Relaxed crystal structures

YCuTe2 (P3m1), relaxed in r2SCAN:
{"group": "P3m1", "cell": {"a": 4.346, "c": 6.897}, "sites": [["Y", "1a", 0, 0, 0], ["Te", "1b", "1/3", "2/3", 0.246], ["Te", "1c", "2/3", "1/3", 0.724], ["Cu", "1b", "1/3", "2/3", 0.625]]}

LuCuTe2 (P3m1), relaxed in r2SCAN:
{"group": "P3m1", "cell": {"a": 4.294, "c": 6.849}, "sites": [["Lu", "1a", 0, 0, 0], ["Te", "1b", "1/3", "2/3", 0.2402], ["Te", "1c", "2/3", "1/3", 0.7292], ["Cu", "1b", "1/3", "2/3", 0.62]]}

LiLu2CuTe4 (P3m1), relaxed in r2SCAN:
{"group": "P3m1", "cell": {"a": 4.309, "c": 14.349}, "sites": [["Lu", "1a", 0, 0, 0], ["Te", "1b", "1/3", "2/3", 0.1137], ["Cu", "1b", "1/3", "2/3", 0.2953], ["Te", "1c", "2/3", "1/3", 0.3472], ["Lu", "1a", 0, 0, 0.4764], ["Te", "1b", "1/3", "2/3", 0.5905], ["Li", "1b", "1/3", "2/3", 0.781], ["Te", "1c", "2/3", "1/3", 0.8726]]}

LuCuMgTe3 (R3m), relaxed in r2SCAN:
{"group": "R3m", "cell": {"a": 4.263, "c": 31.404}, "sites": [["Lu", "3a", 0, 0, 0], ["Te", "3a", 0, 0, 0.3852], ["Cu", "3a", 0, 0, 0.4674], ["Te", "3a", 0, 0, 0.8295], ["Mg", "3a", 0, 0, 0.2127], ["Te", "3a", 0, 0, 0.6065]]}

LuCuTe2 (P2/m), relaxed in r2SCAN:
{"group": "P2/m", "cell": {"a": 7.391, "b": 4.271, "c": 6.893, "beta": 87.95}, "sites": [["Lu", "1a", 0, 0, 0], ["Lu", "1e", 0.5, 0.5, 0], ["Te", "2m", 0.3201, 0, 0.253], ["Te", "2n", 0.8293, 0.5, 0.2576], ["Cu", "2m", 0.35, 0, 0.6321]]}

YCuTe2 (P2/m), relaxed in r2SCAN:
{"group": "P2/m", "cell": {"a": 7.501, "b": 4.331, "c": 6.907, "beta": 89.15}, "sites": [["Y", "1a", 0, 0, 0], ["Y", "1e", 0.5, 0.5, 0], ["Te", "2m", 0.3259, 0, 0.2608], ["Te", "2n", 0.8339, 0.5, 0.2634], ["Cu", "2m", 0.3403, 0, 0.6463]]}
